Relaxed structures: R-3m Sb2Te3(0001) on Pnnm OsSb2(010)

6 cells of Sb2Te3(0001) on 5 of OsSb2(010), with [1-210] along [10-2]; the film is strained by +5.0% and −4.0% in the plane and −0.3% along its normal. The learned potential PET-MAD placed the film on the substrate, for up to three pairs of terminations. DFT then relaxed up to 6 Å on each side of the interface, with the rest of the substrate held and the rest of the film rigid, and the same atoms of each slab alone.

The interface (35 Os, 106 Sb and 54 Te atoms), relaxed in r2SCAN+rVV10:
195
Lattice="-6.4512 5.95 0 -9.6767 -5.95 0 0 0 67.2" pbc="T T F"
Sb -11.293 -1.802 7.157
Sb -8.068 -1.802 7.157
Sb -4.842 -1.802 7.157
Sb -8.068 4.148 7.157
Sb -4.842 4.148 7.157
Os -12.904 -0.086 8.393
Os -9.679 -0.086 8.393
Os -6.453 -0.086 8.393
Os -3.227 -0.086 8.393
Os -6.453 5.864 8.393
Sb -11.291 -4.049 9.112
Sb -8.066 -4.049 9.112
Sb -11.291 1.901 9.112
Sb -8.066 1.901 9.112
Sb -4.84 1.901 9.112
Sb -12.904 -1.1 10.688
Sb -9.679 -1.1 10.688
Sb -6.453 -1.1 10.688
Sb -3.228 -1.1 10.688
Sb -6.453 4.85 10.688
Os -11.293 -2.993 11.591
Os -8.067 -2.993 11.591
Os -11.293 2.957 11.591
Os -8.067 2.957 11.591
Os -4.841 2.957 11.591
Sb -9.677 -4.871 12.545
Sb -12.902 1.079 12.545
Sb -9.677 1.079 12.545
Sb -6.451 1.079 12.545
Sb -3.226 1.079 12.545
Sb -11.29 -1.896 14
Sb -8.064 -1.896 14
Sb -4.838 -1.896 14
Sb -8.064 4.054 14
Sb -4.838 4.054 14
Os -12.902 0 14.948
Os -9.677 0 14.948
Os -6.451 0 14.948
Os -3.226 0 14.948
Os 0 0 14.948
Sb -11.29 -4.054 15.897
Sb -8.064 -4.054 15.897
Sb -11.29 1.896 15.897
Sb -8.064 1.896 15.897
Sb -4.838 1.896 15.897
Sb -12.902 -1.079 17.352
Sb -9.677 -1.079 17.352
Sb -6.451 -1.079 17.352
Sb -3.226 -1.079 17.352
Sb -6.451 4.871 17.352
Os -11.29 -2.975 18.3
Os -8.064 -2.975 18.3
Os -4.838 -2.975 18.3
Os -8.064 2.975 18.3
Os -4.838 2.975 18.3
Sb -9.677 -4.871 19.248
Sb -12.902 1.079 19.248
Sb -9.677 1.079 19.248
Sb -6.451 1.079 19.248
Sb -3.226 1.079 19.248
Sb -11.29 -1.896 20.703
Sb -8.064 -1.896 20.703
Sb -4.838 -1.896 20.703
Sb -8.064 4.054 20.703
Sb -4.838 4.054 20.703
Os -12.902 0 21.652
Os -9.677 0 21.652
Os -6.451 0 21.652
Os -3.226 0 21.652
Os 0 0 21.652
Sb -11.29 -4.054 22.6
Sb -8.064 -4.054 22.6
Sb -11.29 1.896 22.6
Sb -8.064 1.896 22.6
Sb -4.838 1.896 22.6
Sb -12.902 -1.079 24.055
Sb -9.677 -1.079 24.055
Sb -6.451 -1.079 24.055
Sb -3.226 -1.079 24.055
Sb -6.451 4.871 24.055
Os -11.288 -2.955 25.017
Os -8.048 -2.973 24.995
Os -11.298 2.968 25.026
Os -8.078 2.99 25.007
Os -4.84 2.992 25.004
Sb -9.674 -4.851 25.925
Sb -6.463 1.111 25.923
Sb -3.225 1.112 25.921
Sb -12.909 1.059 25.971
Sb -9.674 1.074 25.955
Sb -8.043 -1.886 27.376
Sb -4.842 -1.776 27.373
Sb -4.872 4.049 27.441
Sb -8.073 4.087 27.424
Sb -11.278 -1.903 27.48
Os -9.681 -5.861 28.226
Os -6.486 0.096 28.231
Os -3.23 0.11 28.226
Os -9.621 0.016 28.337
Os -12.941 -0.01 28.414
Sb -11.277 1.87 29.125
Sb -8.078 -4.032 29.313
Sb -11.287 -4.101 29.401
Sb -8.057 1.927 29.383
Sb -4.872 1.865 29.375
Te -8.981 -0.961 30.8
Te -12.989 -1.173 30.878
Te -11.304 2.634 31.962
Te -7.019 3.603 32.123
Te -9.253 -4.167 32.323
Te -3.663 0.654 32.328
Sb -10.976 -0.194 32.63
Sb -14.734 -0.698 33.376
Sb -11.58 -3.57 33.953
Sb -2.823 -1.716 33.969
Sb -6.074 1.273 34.009
Sb -7.331 -2.714 34.124
Te -1.099 -0.01 35.724
Te -13.001 0.978 35.719
Te -4.466 2.972 35.771
Te -9.642 -1.974 35.866
Te -5.366 -1.029 35.883
Te -8.618 1.904 35.874
Sb -8.861 -4.364 37.799
Sb -12.087 -1.389 37.799
Sb -7.786 -0.398 37.799
Sb -3.485 0.594 37.799
Sb -11.011 2.577 37.799
Sb -6.711 3.569 37.799
Te -11.341 -3.716 39.487
Te -7.041 -2.725 39.487
Te -14.567 -0.741 39.487
Te -10.266 0.25 39.487
Te -5.965 1.242 39.487
Te -9.191 4.217 39.487
Te -9.722 -2.007 42.523
Te -5.421 -1.015 42.523
Te -1.12 -0.023 42.523
Te -12.947 0.968 42.523
Te -8.646 1.96 42.523
Te -4.346 2.952 42.523
Sb -8.978 -4.331 44.212
Sb -12.204 -1.356 44.212
Sb -7.903 -0.364 44.212
Sb -3.602 0.627 44.212
Sb -11.129 2.611 44.212
Sb -6.828 3.602 44.212
Te -11.427 -3.686 46.178
Te -7.126 -2.694 46.178
Te -2.825 -1.702 46.178
Te -14.653 -0.711 46.178
Te -10.352 0.281 46.178
Te -6.051 1.273 46.178
Sb -9.578 -2.05 48.146
Sb -5.277 -1.059 48.146
Sb -0.976 -0.067 48.146
Sb -12.803 0.925 48.146
Sb -8.503 1.916 48.146
Sb -4.202 2.908 48.146
Te -8.833 -4.378 49.834
Te -12.058 -1.403 49.834
Te -7.757 -0.411 49.834
Te -3.457 0.581 49.834
Te -10.983 2.564 49.834
Te -6.682 3.556 49.834
Te -11.514 -3.66 52.87
Te -7.213 -2.668 52.87
Te -2.912 -1.676 52.87
Te -14.739 -0.685 52.87
Te -10.438 0.307 52.87
Te -6.138 1.299 52.87
Sb -9.695 -2.017 54.559
Sb -5.394 -1.025 54.559
Sb -1.094 -0.034 54.559
Sb -12.921 0.958 54.559
Sb -8.62 1.95 54.559
Sb -4.319 2.941 54.559
Te -8.851 -4.377 56.517
Te -12.077 -1.402 56.517
Te -7.776 -0.411 56.517
Te -3.475 0.581 56.517
Te -11.001 2.564 56.517
Te -6.701 3.556 56.517
Sb -11.265 -3.751 58.482
Sb -6.964 -2.759 58.482
Sb -14.491 -0.776 58.482
Sb -10.19 0.216 58.482
Sb -5.889 1.208 58.482
Sb -9.115 4.183 58.482
Te -9.423 -2.117 60.16
Te -5.122 -1.125 60.16
Te -0.822 -0.133 60.16
Te -12.649 0.858 60.16
Te -8.348 1.85 60.16
Te -4.047 2.842 60.16

The strained slab of R-3m Sb2Te3(0001) alone (36 Sb and 54 Te atoms), relaxed in r2SCAN+rVV10:
90
Lattice="-6.4512 5.95 0 -9.6767 -5.95 0 0 0 43.2" pbc="T T F"
Te -9.148 -4.236 7.618
Te -12.371 -1.267 7.62
Te -8.071 -0.274 7.62
Te -3.775 0.721 7.618
Te -11.296 2.701 7.618
Te -6.998 3.694 7.618
Sb -11.607 -3.597 9.3
Sb -7.305 -2.606 9.296
Sb -3.004 -1.613 9.297
Sb -14.831 -0.622 9.295
Sb -10.532 0.369 9.298
Sb -6.227 1.36 9.292
Te -9.719 -1.979 11.265
Te -5.419 -0.986 11.264
Te -1.115 0.003 11.264
Te -12.943 0.997 11.263
Te -8.646 1.986 11.261
Te -4.344 2.979 11.264
Sb -8.879 -4.337 13.221
Sb -12.105 -1.362 13.221
Sb -7.804 -0.37 13.221
Sb -3.503 0.622 13.221
Sb -11.029 2.605 13.221
Sb -6.729 3.597 13.221
Te -11.359 -3.689 14.909
Te -7.059 -2.697 14.909
Te -14.585 -0.714 14.909
Te -10.284 0.278 14.909
Te -5.983 1.27 14.909
Te -9.209 4.245 14.909
Te -9.739 -1.979 17.945
Te -5.439 -0.987 17.945
Te -1.138 0.004 17.945
Te -12.965 0.996 17.945
Te -8.664 1.988 17.945
Te -4.364 2.979 17.945
Sb -8.996 -4.303 19.634
Sb -12.222 -1.328 19.634
Sb -7.921 -0.337 19.634
Sb -3.62 0.655 19.634
Sb -11.147 2.638 19.634
Sb -6.846 3.63 19.634
Te -11.445 -3.658 21.601
Te -7.144 -2.666 21.601
Te -2.843 -1.675 21.601
Te -14.671 -0.683 21.601
Te -10.37 0.309 21.601
Te -6.069 1.3 21.601
Sb -9.596 -2.023 23.568
Sb -5.295 -1.031 23.568
Sb -0.994 -0.039 23.568
Sb -12.821 0.952 23.568
Sb -8.521 1.944 23.568
Sb -4.22 2.936 23.568
Te -8.851 -4.35 25.256
Te -12.076 -1.375 25.256
Te -7.775 -0.383 25.256
Te -3.475 0.608 25.256
Te -11.001 2.592 25.256
Te -6.7 3.583 25.256
Te -11.531 -3.632 28.292
Te -7.231 -2.64 28.292
Te -2.93 -1.648 28.292
Te -14.757 -0.657 28.292
Te -10.456 0.335 28.292
Te -6.155 1.327 28.292
Sb -9.713 -1.989 29.981
Sb -5.412 -0.998 29.981
Sb -1.112 -0.006 29.981
Sb -12.939 0.986 29.981
Sb -8.638 1.977 29.981
Sb -4.337 2.969 29.981
Te -8.869 -4.35 31.939
Te -12.095 -1.375 31.939
Te -7.794 -0.383 31.939
Te -3.493 0.609 31.939
Te -11.019 2.592 31.939
Te -6.718 3.584 31.939
Sb -11.283 -3.723 33.904
Sb -6.982 -2.731 33.904
Sb -14.508 -0.748 33.904
Sb -10.208 0.244 33.904
Sb -5.907 1.235 33.904
Sb -9.133 4.21 33.904
Te -9.441 -2.089 35.582
Te -5.14 -1.097 35.582
Te -0.84 -0.105 35.582
Te -12.667 0.886 35.582
Te -8.366 1.878 35.582
Te -4.065 2.87 35.582
